Relaxed structures: In0.1875Ga0.8125As0.5625P0.4375/In0.3125Ga0.6875P on GaAs(001)

Each layer is strained to the substrate's lattice, and an alloy is one quasirandom cell.

A superlattice of the two layers (As13Ga35In13P35), relaxed in r2SCAN:
96
Lattice="7.9917 0 0 0 7.9917 0 0 0 33.3897" pbc="T T T"
Ga 3.965 4.009 0.734
In 0.074 7.976 0.743
Ga 0.04 4.004 0.754
Ga 3.924 7.96 0.79
As 5.977 3.987 2.114
As 2.025 4.013 2.193
As 5.912 7.99 2.19
P 2.088 7.966 2.267
Ga 5.969 5.971 3.55
Ga 2.076 1.967 3.558
Ga 5.926 2.01 3.564
Ga 2.039 6.013 3.607
P 7.973 5.928 4.828
As 0.004 2.059 4.879
P 4.031 6.001 4.929
P 4.002 1.98 4.964
Ga 4.013 4.009 6.22
Ga 7.972 4.066 6.26
Ga 4.024 7.963 6.315
In 7.964 7.923 6.367
As 2.02 4.104 7.6
As 5.964 4.013 7.694
P 2.115 7.879 7.699
P 5.878 7.982 7.799
In 2.028 1.985 9.076
Ga 5.942 1.978 9.096
Ga 2.089 6.008 9.117
Ga 5.909 6.022 9.137
As 0.008 5.952 10.44
As 7.893 2.054 10.529
As 4.074 1.992 10.644
P 3.992 6.004 10.551
Ga 7.969 4.026 11.928
Ga 4.011 4.07 11.924
Ga 3.978 7.923 11.983
In 0.022 7.975 12.068
As 2.006 4.012 13.308
As 5.98 4.043 13.365
P 2.136 7.982 13.454
As 5.862 7.961 13.513
Ga 2.097 2.001 14.729
Ga 5.897 2.05 14.791
Ga 2.038 5.996 14.758
Ga 5.957 5.955 14.882
As 0.018 1.998 16.032
P 0.042 5.997 16.041
P 3.975 2.12 16.189
P 3.95 5.885 16.175
In 0.045 4.04 17.614
Ga 3.949 4.02 17.628
In 0.039 7.95 17.618
In 3.961 7.986 17.592
P 5.899 4.092 18.973
P 2.088 3.996 19.119
P 5.989 7.897 19.064
P 2.008 0.006 19.192
In 5.982 2.02 20.427
Ga 5.97 5.975 20.399
Ga 2.015 2.012 20.478
Ga 2.021 5.984 20.461
P 7.966 5.978 21.73
P 4.022 5.991 21.766
P 0.084 2.008 21.851
P 3.915 1.999 21.875
Ga 4 4.029 23.115
Ga 7.987 4.029 23.105
Ga 4.001 7.958 23.116
Ga 7.987 7.954 23.107
P 5.995 3.995 24.437
P 1.997 4.1 24.376
P 2.007 7.886 24.396
P 5.982 0.001 24.457
In 2.013 2.011 25.789
Ga 5.979 2.013 25.789
Ga 2.01 5.979 25.77
Ga 5.983 5.98 25.77
P 0.01 5.991 27.037
P 3.986 5.914 27.106
P 7.889 1.994 27.156
P 4.097 2.088 27.229
Ga 4.006 4.043 28.571
In 7.989 4.033 28.62
In 0.004 7.948 28.621
In 4 7.955 28.614
P 2.121 4 30.024
P 5.875 4.111 30.007
P 5.996 7.87 30.128
P 2.004 0 30.161
Ga 2.047 2.04 31.411
In 5.957 2.026 31.437
Ga 2.032 5.954 31.407
Ga 5.957 5.956 31.468
P 0.02 5.876 32.701
P 0.118 2.11 32.76
P 3.971 5.993 32.806
P 3.887 1.982 32.885
